Relaxed point defects in Nb3SiC (Cmcm)

Each is one defect in a periodic cell, named by the atoms that it adds and removes. Nearby atoms may have rearranged, and its site needn't be the most stable one. Unless it was free, the lattice is the bulk crystal's, which may come from another functional.

One interstitial C atom (C17Nb48Si16), relaxed in r2SCAN with the lattice free:
81
Lattice="-6.6476 0 -8.285 -6.6476 0 8.285 6.6477 10.5232 0" pbc="T T T"
Nb -6.649 0.581 -6.225
Si -4.988 2.57 -6.219
Nb -1.661 5.864 -6.238
Si -3.325 7.829 -6.222
Nb -6.648 3.833 -4.611
Nb -3.325 3.873 -4.624
Nb -1.665 9.098 -4.607
Nb 1.654 9.069 -4.595
C -4.983 5.267 -4.176
C -1.667 5.267 -4.176
C -6.627 0.004 -4.145
Nb -8.292 1.431 -3.7
Nb -4.92 1.404 -3.657
Nb -3.325 6.712 -3.719
Nb -0.005 6.692 -3.735
C -3.325 1.254 -2.083
Si -6.623 2.704 -2.083
Si -0.026 2.704 -2.083
Si -3.325 3.032 -2.083
Nb -8.318 4.663 -2.083
Nb -5.051 4.789 -2.083
Nb -1.598 4.789 -2.083
Si -4.982 7.924 -2.083
Si -1.668 7.924 -2.083
Si 1.611 7.866 -2.083
Nb 3.323 9.722 -2.083
Nb -3.325 9.923 -2.083
Nb -0.016 9.888 -2.083
Nb -11.653 1.431 -0.466
Nb -8.292 1.431 -0.466
Nb -4.92 1.404 -0.508
Nb -1.73 1.404 -0.508
Nb 3.323 6.679 -0.465
Nb -6.645 6.692 -0.43
Nb -3.325 6.712 -0.447
Nb -0.005 6.692 -0.43
C -9.972 0.006 -0.018
C -6.627 0.004 -0.02
C -0.022 0.004 -0.02
C -8.308 5.248 -0.01
C 1.659 5.248 -0.01
C -4.983 5.267 0.011
C -1.667 5.267 0.011
C 3.323 10.425 0.062
Nb -9.972 3.82 0.433
Nb -6.648 3.833 0.446
Nb -0.002 3.833 0.446
Nb -4.984 9.098 0.442
Nb -1.665 9.098 0.442
Nb 1.654 9.069 0.43
Nb 4.992 9.069 0.43
Nb -3.325 3.873 0.458
Nb -9.972 0.603 2.044
Nb 1.659 5.864 2.047
Nb -6.649 0.581 2.06
Nb -3.325 0.603 2.076
Si -8.309 2.57 2.066
Si -4.988 2.57 2.054
Si -1.662 2.57 2.054
Nb -4.988 5.864 2.072
Nb -1.661 5.864 2.072
Si -6.648 7.838 2.06
Si -3.325 7.829 2.056
Si -0.001 7.838 2.06
Nb -6.649 3.833 3.674
Nb -3.325 3.82 3.687
Nb -1.656 9.069 3.69
Nb 1.664 9.098 3.678
C -6.67 0.004 4.14
C -3.325 0.006 4.137
C -4.989 5.248 4.13
C -1.66 5.248 4.13
C -3.325 10.425 4.057
Nb 0.003 6.692 4.55
Nb -8.377 1.404 4.628
Nb -5.005 1.431 4.585
Nb -3.325 6.679 4.584
Si -3.325 2.674 6.202
Nb -4.979 4.663 6.202
Si -1.613 7.867 6.202
Nb 0.015 9.888 6.202
